Relaxed structures from a DFT study of an O vacancy in amorphous In-Zn oxide (In:Zn = 1:2)

They can include metastable forms and reference structures, such as a clean host or a free molecule. Learned potentials proposed many of the starting structures, and made any amorphous part.

A periodic cell (In24O83Zn48), relaxed in r2SCAN:
155
Lattice="12.4829 0 0 0 12.4829 0 0 0 12.4829" pbc="T T T"
Zn 2.554 12.449 0.097
In 4.91 7.915 0.338
O 12.142 11.806 0.32
O 8.285 3.656 0.64
O 2.399 4.532 0.641
In 8.456 8.879 0.6
O 9.393 0.737 0.725
O 11.744 2.908 0.712
O 8.927 6.712 0.749
Zn 5.573 11.447 0.735
O 11.283 8.427 0.845
O 7.471 11.013 0.829
Zn 11.34 0.985 0.947
O 2.302 1.608 1.023
O 2.847 7.763 0.953
O 2.288 10.769 1.095
O 5.159 2.883 1.192
O 5.746 6.063 1.157
Zn 10.097 3.775 1.291
Zn 4.291 4.638 1.433
O 11.239 5.502 1.361
In 0.559 4.494 1.629
O 5.141 9.637 1.722
Zn 3.88 1.68 2.141
Zn 6.932 3.142 2.052
In 0.543 11.382 2.2
Zn 12.3 7.867 2.334
In 8.304 12.212 2.336
O 4.803 12.416 2.421
O 8.478 8.839 2.687
O 12.218 0.775 2.755
In 9.486 6.248 2.779
O 0.999 6.423 2.837
Zn 2.776 7.294 2.836
In 3.568 10.656 2.814
O 7.51 1.517 3.115
O 3.757 5.613 3.138
Zn 6.61 9.432 3.081
O 9.7 4.079 3.17
Zn 5.776 6.119 3.207
O 12.376 9.68 3.263
O 9.939 11.428 3.259
Zn 1.213 1.736 3.506
O 0.627 3.735 3.547
O 6.351 4.31 3.482
O 2.023 11.799 3.666
O 3.05 2.395 3.803
O 10.923 7.414 3.772
In 10.22 9.465 3.796
O 6.946 11.232 3.948
Zn 5.912 0.522 3.957
O 2.952 8.907 3.954
Zn 8.786 2.591 4.145
O 5.794 7.88 4.051
Zn 10.978 0.236 4.171
Zn 11.302 3.66 4.275
In 2.622 4.414 4.391
O 8.48 6.367 4.548
Zn 0.135 6.077 4.55
Zn 1.136 9.22 4.728
O 10.536 1.997 4.899
Zn 4.348 8.409 5.322
In 5.984 3.71 5.418
Zn 7.132 7.399 5.397
O 5.374 1.552 5.506
Zn 1.346 12.059 5.474
O 1.081 1.584 5.628
O 11.028 5.103 5.63
O 0.399 7.677 5.719
O 7.986 3.155 5.822
Zn 7.3 10.874 5.781
O 11.738 12.017 5.819
O 1.378 5.119 5.949
Zn 10.914 7.429 5.913
O 10.333 9.386 5.923
In 3.192 1.835 5.961
O 3.965 3.925 5.982
In 8.835 5.136 6.224
O 6.662 5.626 6.331
O 7.319 9.056 6.445
O 1.195 10.278 6.361
O 3.28 12.282 6.442
O 3.781 7 6.509
O 4.697 9.895 6.605
In 11.666 1.432 6.69
Zn 11.731 10.422 6.917
Zn 5.181 12.461 6.889
Zn 8.016 1.644 7.079
Zn 12.26 4.752 7.099
In 1.775 6.914 7.113
O 7.151 12.277 7.072
O 9.554 6.976 7.252
Zn 9.007 8.871 7.352
Zn 5.284 6.203 7.493
In 2.907 10.4 7.488
O 9.831 1.378 7.736
Zn 3.283 4.358 7.783
O 2.858 2.469 8.049
O 12.052 3.113 8.041
Zn 6.028 9.445 7.95
O 9.045 4.485 8.269
O 12.292 6.324 8.396
O 5.18 4.504 8.648
O 2.042 8.492 8.577
O 7.112 2.281 8.722
O 12.314 0.455 8.826
O 4.996 0.588 8.79
Zn 5.098 2.516 8.813
Zn 10.117 3.032 8.794
O 2.489 5.732 8.846
O 5.502 7.688 8.824
O 11.755 10.132 8.874
In 1.15 2.098 9.171
In 9.95 6.192 9.2
Zn 7.314 4.223 9.324
In 7.002 0.109 9.399
Zn 10.429 0.519 9.428
O 2.85 11.139 9.395
O 6.248 10.544 9.519
In 3.56 7.481 9.677
In 0.161 8.269 9.655
In 9.574 9.775 9.653
Zn 0.729 5.311 9.89
O 8.98 11.891 9.938
In 0.81 11.428 9.969
Zn 3.634 0.538 10.116
Zn 6.917 7.709 10.107
O 8.003 6.132 10.217
O 10.651 7.868 10.324
Zn 4.58 10.566 10.456
O 10.149 2.183 10.582
Zn 4.626 4.575 10.594
O 0.958 3.525 10.684
O 1.791 0.71 10.781
O 4.04 2.644 10.801
O 10.92 5.098 10.758
O 6.454 4.061 11.144
O 0.75 6.789 11.231
O 3.844 8.956 11.204
O 0.672 9.713 11.191
Zn 11.545 3.342 11.303
O 4.058 6.238 11.302
O 7.082 0.965 11.424
O 9.597 10.053 11.777
O 4.37 12.012 11.807
Zn 8.628 2.111 11.872
Zn 5.704 2.268 11.861
Zn 8.643 11.871 11.907
Zn 2.377 2.808 11.978
O 6.817 8.165 11.958
In 11.07 6.717 12.124
In 7.428 5.538 12.28
Zn 2.305 6.282 12.257
Zn 2.21 9.295 12.309
Zn 11.502 10.064 12.348

A periodic cell (In24O83Zn48), relaxed in HSE06:
155
Lattice="12.4829 0 0 0 12.4829 0 0 0 12.4829" pbc="T T T"
Zn 2.54 12.439 0.074
In 4.907 7.921 0.328
O 12.118 11.785 0.377
O 8.277 3.654 0.639
O 2.371 4.539 0.641
In 8.451 8.863 0.605
O 9.389 0.727 0.737
O 11.735 2.911 0.72
Zn 5.559 11.454 0.746
O 8.9 6.703 0.791
O 11.304 8.411 0.815
O 7.461 11.029 0.847
O 2.857 7.769 0.94
Zn 11.338 0.981 0.97
O 2.308 1.602 0.988
O 5.729 6.067 1.143
O 2.277 10.77 1.094
O 5.149 2.882 1.202
Zn 10.089 3.789 1.291
O 11.241 5.505 1.344
Zn 4.276 4.636 1.427
In 0.546 4.5 1.637
O 5.128 9.634 1.721
Zn 3.853 1.672 2.137
Zn 6.921 3.135 2.061
In 0.547 11.38 2.216
Zn 12.279 7.873 2.335
In 8.303 12.208 2.345
O 4.778 12.41 2.429
O 8.481 8.877 2.678
O 12.222 0.764 2.778
In 9.487 6.239 2.794
O 0.988 6.43 2.822
Zn 2.765 7.286 2.815
In 3.556 10.642 2.8
O 7.521 1.514 3.118
O 3.741 5.601 3.137
Zn 6.604 9.443 3.077
O 9.698 4.086 3.17
Zn 5.758 6.118 3.19
O 12.356 9.688 3.264
O 9.893 11.437 3.328
O 6.357 4.318 3.491
Zn 1.173 1.765 3.553
O 0.615 3.763 3.552
O 2.019 11.752 3.675
O 3.027 2.398 3.807
O 10.908 7.425 3.755
In 10.214 9.471 3.8
O 2.951 8.897 3.937
Zn 5.911 0.517 3.951
O 5.804 7.873 4.047
O 6.929 11.236 3.956
Zn 10.98 0.232 4.192
Zn 8.787 2.596 4.159
Zn 11.286 3.673 4.29
In 2.634 4.407 4.399
Zn 0.169 6.078 4.551
O 8.514 6.377 4.573
Zn 1.137 9.217 4.72
O 10.541 2.001 4.912
Zn 4.338 8.387 5.308
In 5.99 3.718 5.415
Zn 7.143 7.406 5.387
O 5.373 1.567 5.495
Zn 1.351 12.057 5.476
O 1.085 1.578 5.642
O 11.031 5.122 5.631
O 0.408 7.669 5.717
O 7.985 3.172 5.83
Zn 7.319 10.883 5.783
O 11.748 12.023 5.839
O 1.397 5.117 5.944
Zn 10.905 7.408 5.891
O 10.342 9.37 5.914
In 3.195 1.832 5.958
O 3.974 3.911 5.974
In 8.826 5.148 6.248
O 6.663 5.63 6.325
O 7.335 9.064 6.444
O 1.21 10.275 6.357
O 3.305 12.287 6.432
O 3.771 6.983 6.504
O 4.689 9.859 6.598
In 11.666 1.427 6.698
Zn 5.198 0.026 6.902
Zn 11.738 10.405 6.905
Zn 8.023 1.655 7.091
Zn 12.266 4.762 7.094
In 1.776 6.912 7.117
O 7.159 12.287 7.073
O 9.564 6.964 7.272
Zn 9.02 8.859 7.351
Zn 5.282 6.203 7.488
In 2.925 10.406 7.456
O 9.841 1.391 7.739
Zn 3.281 4.342 7.778
Zn 6.029 9.437 7.939
O 2.84 2.459 8.037
O 12.062 3.111 8.024
O 9.046 4.494 8.285
O 12.316 6.324 8.39
O 5.181 4.499 8.637
O 2.041 8.477 8.579
O 7.122 2.274 8.737
O 12.313 0.456 8.824
O 5.009 0.597 8.803
Zn 5.115 2.519 8.836
Zn 10.136 3.044 8.791
O 2.505 5.731 8.837
O 5.502 7.681 8.831
O 11.766 10.124 8.866
In 1.145 2.088 9.162
In 9.941 6.2 9.219
Zn 7.324 4.213 9.338
In 7.005 0.103 9.407
Zn 10.419 0.533 9.431
O 2.857 11.126 9.356
O 6.245 10.554 9.499
In 0.167 8.269 9.65
In 3.56 7.483 9.668
In 9.574 9.777 9.665
Zn 0.746 5.315 9.883
In 0.829 11.409 9.906
O 8.981 11.891 9.955
Zn 3.639 0.533 10.117
Zn 6.911 7.699 10.123
O 8.015 6.139 10.252
O 10.671 7.862 10.322
Zn 4.581 10.56 10.443
O 10.155 2.195 10.582
Zn 4.632 4.591 10.575
O 1.786 0.682 10.745
O 0.957 3.514 10.663
O 4.045 2.655 10.795
O 10.928 5.106 10.755
O 6.452 4.081 11.148
O 0.759 6.792 11.221
O 3.846 8.95 11.192
O 0.676 9.734 11.168
Zn 11.553 3.348 11.308
O 4.051 6.247 11.286
O 7.077 0.974 11.419
O 9.582 10.033 11.785
O 4.362 11.997 11.797
Zn 8.634 2.096 11.878
Zn 5.705 2.289 11.863
Zn 8.634 11.858 11.922
Zn 2.378 2.818 11.966
O 6.811 8.179 11.971
In 11.103 6.715 12.11
In 7.43 5.533 12.298
Zn 2.313 6.289 12.253
Zn 2.215 9.308 12.294
Zn 11.503 10.058 12.333

A periodic cell (In24O83Zn48), relaxed in r2SCAN:
155
Lattice="12.4829 0 0 0 12.4829 0 0 0 12.4829" pbc="T T T"
Zn 2.657 0.022 0.138
O 12.27 11.881 0.057
In 4.867 7.909 0.277
O 11.541 2.96 0.61
O 8.063 3.73 0.583
O 2.332 4.47 0.616
O 12.189 8.375 0.59
In 8.352 9 0.631
O 9.151 6.744 0.689
Zn 11.44 0.996 0.782
O 7.518 11.108 0.833
Zn 5.606 11.401 0.825
O 9.444 0.907 0.954
O 2.848 7.679 0.957
O 2.263 10.74 1.005
O 5.064 2.788 1.141
O 5.752 6.02 1.11
O 2.208 1.578 1.154
Zn 9.698 2.998 1.259
Zn 4.208 4.575 1.355
In 0.304 4.761 1.424
O 5.146 9.624 1.691
Zn 6.79 3.139 1.987
In 0.545 11.336 2.125
Zn 3.866 1.674 2.228
Zn 12.479 7.918 2.375
In 8.315 12.228 2.433
O 4.748 12.397 2.459
O 12.187 0.693 2.618
In 9.285 6.208 2.747
O 8.416 8.743 2.69
In 3.534 10.622 2.762
O 9.69 4.09 2.927
Zn 2.783 7.244 2.856
Zn 1.227 1.827 3.01
O 1.008 6.385 2.995
O 7.44 1.542 3.105
O 3.738 5.529 3.075
Zn 5.693 6.064 3.141
Zn 6.567 9.386 3.1
O 0.555 3.705 3.233
O 12.325 9.7 3.26
O 9.906 11.294 3.276
O 10.898 7.33 3.441
O 6.388 4.299 3.504
O 1.971 11.705 3.645
O 2.972 2.423 3.795
In 10.193 9.323 3.843
O 2.924 8.913 3.908
O 6.879 11.221 3.904
Zn 10.938 0.212 4.041
Zn 5.871 0.542 3.961
O 5.699 7.841 3.971
Zn 8.672 2.738 4.092
Zn 11.3 3.639 4.057
In 2.426 4.445 4.284
Zn 12.292 6.235 4.568
O 8.418 6.376 4.555
O 10.431 2.005 4.678
Zn 1.163 9.38 4.724
Zn 6.957 7.295 5.348
Zn 4.322 8.518 5.294
In 5.906 3.744 5.438
Zn 1.263 12.197 5.397
O 5.351 1.6 5.489
O 10.949 4.963 5.513
O 0.989 1.679 5.602
O 0.432 7.795 5.671
Zn 7.073 10.798 5.741
O 11.656 12.136 5.745
O 7.945 3.157 5.844
O 1.229 5.18 5.821
In 3.08 1.896 5.929
O 10.301 9.373 5.943
O 3.846 3.925 5.988
In 8.882 5.181 6.201
O 3.816 6.954 6.28
O 7.115 8.984 6.327
O 1.123 10.443 6.348
O 6.642 5.613 6.417
In 11.543 1.609 6.497
O 3.252 12.373 6.453
Zn 11.287 7.708 6.637
O 4.599 9.953 6.61
Zn 5.134 0.101 6.894
Zn 8 1.472 6.883
Zn 11.644 10.61 6.858
Zn 12.21 4.768 7.015
In 1.872 6.891 6.975
O 7.087 12.202 7.028
Zn 8.839 8.781 7.136
O 9.637 6.991 7.274
Zn 5.182 6.301 7.468
In 2.814 10.52 7.528
O 9.822 1.272 7.62
O 11.861 3.167 7.948
Zn 3.338 4.186 7.894
Zn 5.916 9.426 7.975
O 2.658 2.366 8.129
O 12.3 6.518 8.194
O 8.93 4.652 8.268
O 2.117 8.565 8.402
O 5.234 4.506 8.63
O 11.45 9.919 8.635
O 5.106 0.873 8.737
Zn 9.478 2.912 8.69
O 2.504 5.699 8.68
O 7.54 2.045 8.774
Zn 5.732 2.665 8.906
O 5.388 7.678 8.866
O 8.224 9.038 8.938
O 12.21 0.446 9.112
In 0.845 2.235 9.137
Zn 7.189 4.946 9.14
In 9.938 6.333 9.257
Zn 10.32 0.622 9.446
O 2.768 11.452 9.393
In 6.995 12.445 9.377
In 0.229 8.391 9.498
O 5.941 10.641 9.498
Zn 3.408 1.019 9.58
Zn 0.741 5.412 9.798
In 3.413 7.478 9.753
In 9.783 9.851 9.946
Zn 6.972 8.031 10.038
O 9.001 11.865 10.068
O 8.033 6.362 10.254
O 10.781 7.933 10.444
In 0.847 11.746 10.389
O 9.882 2.347 10.538
Zn 4.321 10.777 10.517
O 11.133 5.279 10.619
O 0.831 3.633 10.654
Zn 4.722 4.488 10.711
O 1.334 7.021 10.809
O 1.888 1.015 10.892
O 4.024 2.698 10.876
O 6.683 4.117 10.877
O 0.681 9.815 10.999
Zn 11.349 3.454 11.218
O 3.766 9.036 11.222
Zn 8.011 2.651 11.286
O 4.157 6.205 11.293
O 7.026 0.955 11.39
Zn 5.272 1.632 11.957
Zn 2.242 2.796 11.966
O 6.825 8.13 11.997
O 9.729 10.108 12.047
O 4.474 12.197 11.959
Zn 8.607 12.25 12.005
In 7.44 5.677 12.239
Zn 2.358 6.181 12.234
In 11.235 6.682 12.231
Zn 2.023 9.123 12.308
Zn 11.63 10.036 12.346

A periodic cell (In24O83Zn48), relaxed in HSE06:
155
Lattice="12.4829 0 0 0 12.4829 0 0 0 12.4829" pbc="T T T"
Zn 2.666 0.026 0.13
O 12.272 11.859 0.089
In 4.872 7.909 0.263
O 11.539 2.948 0.605
O 8.056 3.721 0.586
O 2.316 4.485 0.597
O 12.126 8.355 0.573
In 8.349 9 0.633
O 9.134 6.718 0.711
Zn 11.428 0.978 0.796
O 7.519 11.113 0.847
Zn 5.601 11.393 0.847
O 2.861 7.698 0.94
O 9.44 0.891 0.958
O 2.27 10.753 1.012
O 2.219 1.586 1.144
O 5.746 6.017 1.094
O 5.057 2.779 1.152
Zn 9.701 2.997 1.256
Zn 4.188 4.562 1.359
In 0.299 4.782 1.416
O 5.139 9.617 1.696
Zn 6.782 3.132 1.999
In 0.556 11.339 2.128
Zn 3.862 1.663 2.241
Zn 12.434 7.934 2.358
In 8.319 12.22 2.437
O 4.731 12.383 2.48
O 12.202 0.685 2.628
O 8.425 8.778 2.68
In 9.31 6.193 2.758
Zn 2.762 7.239 2.833
In 3.529 10.607 2.76
Zn 1.216 1.873 2.945
O 9.69 4.084 2.925
O 0.983 6.411 2.954
O 7.457 1.533 3.107
O 3.712 5.521 3.071
Zn 5.672 6.058 3.129
Zn 6.566 9.383 3.1
O 0.554 3.735 3.221
O 12.304 9.714 3.243
O 9.879 11.312 3.333
O 6.352 4.291 3.509
O 10.878 7.348 3.455
O 1.959 11.637 3.667
O 2.949 2.418 3.8
In 10.19 9.339 3.848
O 2.924 8.902 3.892
O 6.878 11.219 3.909
Zn 5.885 0.532 3.965
O 5.707 7.83 3.973
Zn 10.957 0.214 4.059
Zn 8.683 2.727 4.104
Zn 11.299 3.649 4.059
In 2.439 4.43 4.297
O 8.406 6.345 4.54
Zn 12.321 6.255 4.556
O 10.448 2.012 4.688
Zn 1.166 9.399 4.708
Zn 6.969 7.295 5.343
Zn 4.307 8.493 5.284
In 5.911 3.744 5.442
Zn 1.26 12.205 5.405
O 5.354 1.609 5.481
O 10.948 4.985 5.503
O 0.998 1.672 5.65
O 0.445 7.804 5.671
Zn 7.1 10.806 5.743
O 7.947 3.169 5.843
O 1.24 5.192 5.798
O 11.654 12.149 5.772
In 3.079 1.887 5.927
O 10.303 9.368 5.942
O 3.851 3.902 5.986
In 8.883 5.189 6.201
O 3.802 6.94 6.285
O 7.128 8.991 6.325
O 1.127 10.449 6.349
O 6.64 5.613 6.414
In 11.543 1.616 6.501
O 3.274 12.38 6.466
Zn 11.297 7.709 6.638
O 4.574 9.92 6.61
Zn 5.148 0.146 6.913
Zn 8.006 1.484 6.898
Zn 11.65 10.602 6.859
Zn 12.213 4.779 6.993
In 1.869 6.893 6.98
O 7.095 12.211 7.026
Zn 8.842 8.765 7.143
O 9.649 6.982 7.281
Zn 5.174 6.296 7.464
In 2.815 10.52 7.515
O 9.831 1.299 7.63
O 11.89 3.171 7.925
Zn 3.348 4.173 7.896
Zn 5.9 9.416 7.962
O 2.657 2.357 8.138
O 12.324 6.522 8.179
O 8.924 4.667 8.264
O 2.113 8.563 8.405
O 5.24 4.5 8.633
O 11.451 9.91 8.645
Zn 9.46 2.927 8.7
O 2.517 5.698 8.669
O 5.119 0.867 8.766
O 7.539 2.044 8.782
O 5.387 7.672 8.867
Zn 5.732 2.659 9.005
O 8.246 9.009 8.953
In 0.843 2.233 9.12
Zn 7.187 4.95 9.143
O 12.213 0.456 9.151
In 9.916 6.342 9.266
O 2.767 11.44 9.379
In 7.007 12.443 9.372
Zn 10.314 0.636 9.45
In 0.232 8.391 9.506
O 5.957 10.646 9.476
Zn 3.398 1.005 9.558
In 3.411 7.484 9.742
Zn 0.744 5.417 9.787
In 9.786 9.845 9.941
Zn 6.97 8.026 10.047
O 9.005 11.858 10.065
O 8.028 6.352 10.281
O 10.785 7.925 10.431
In 0.861 11.744 10.381
O 9.883 2.359 10.536
Zn 4.342 10.786 10.5
O 0.827 3.624 10.629
O 11.118 5.286 10.61
Zn 4.725 4.514 10.703
O 1.34 7.025 10.79
O 1.902 0.996 10.893
O 4.043 2.711 10.866
O 6.683 4.111 10.877
O 0.689 9.825 10.997
Zn 11.354 3.464 11.22
O 3.786 9.04 11.206
Zn 8.014 2.644 11.292
O 4.154 6.226 11.283
O 7.024 0.953 11.379
Zn 2.245 2.803 11.946
Zn 5.266 1.627 11.961
O 6.824 8.151 12.008
O 9.715 10.083 12.031
O 4.486 12.19 11.964
Zn 8.588 12.243 12.005
Zn 2.36 6.204 12.226
In 11.209 6.667 12.224
In 7.44 5.656 12.253
Zn 2.063 9.157 12.288
Zn 11.621 10.029 12.334
